Relaxed crystal structures

AgAu5 (Cm), relaxed in r2SCAN:
{"group": "Cm", "cell": {"a": 10.939, "b": 2.847, "c": 7.028, "beta": 106.04}, "sites": [["Ag", "2a", 0, 0, 0], ["Au", "2a", 0.057, 0, 0.6187], ["Au", "2a", 0.3329, 0, 0.6687], ["Au", "2a", 0.3916, 0, 0.2825], ["Au", "2a", 0.6645, 0, 0.3313], ["Au", "2a", 0.7251, 0, 0.9513]]}

AgAu5 (C2/m), relaxed in r2SCAN:
{"group": "C2/m", "cell": {"a": 5.065, "b": 8.76, "c": 5.034, "beta": 110.03}, "sites": [["Ag", "2b", 0, 0.5, 0], ["Au", "4g", 0, 0.1662, 0], ["Au", "2c", 0, 0, 0.5], ["Au", "4h", 0, 0.6664, 0.5]]}

Au2Bi3 (P63/mmc), relaxed in r2SCAN:
{"group": "P6_3/mmc", "cell": {"a": 4.844, "c": 13.517}, "sites": [["Au", "4f", "1/3", "2/3", 0.1453], ["Bi", "2b", 0, 0, 0.25], ["Bi", "4f", "1/3", "2/3", 0.576]]}
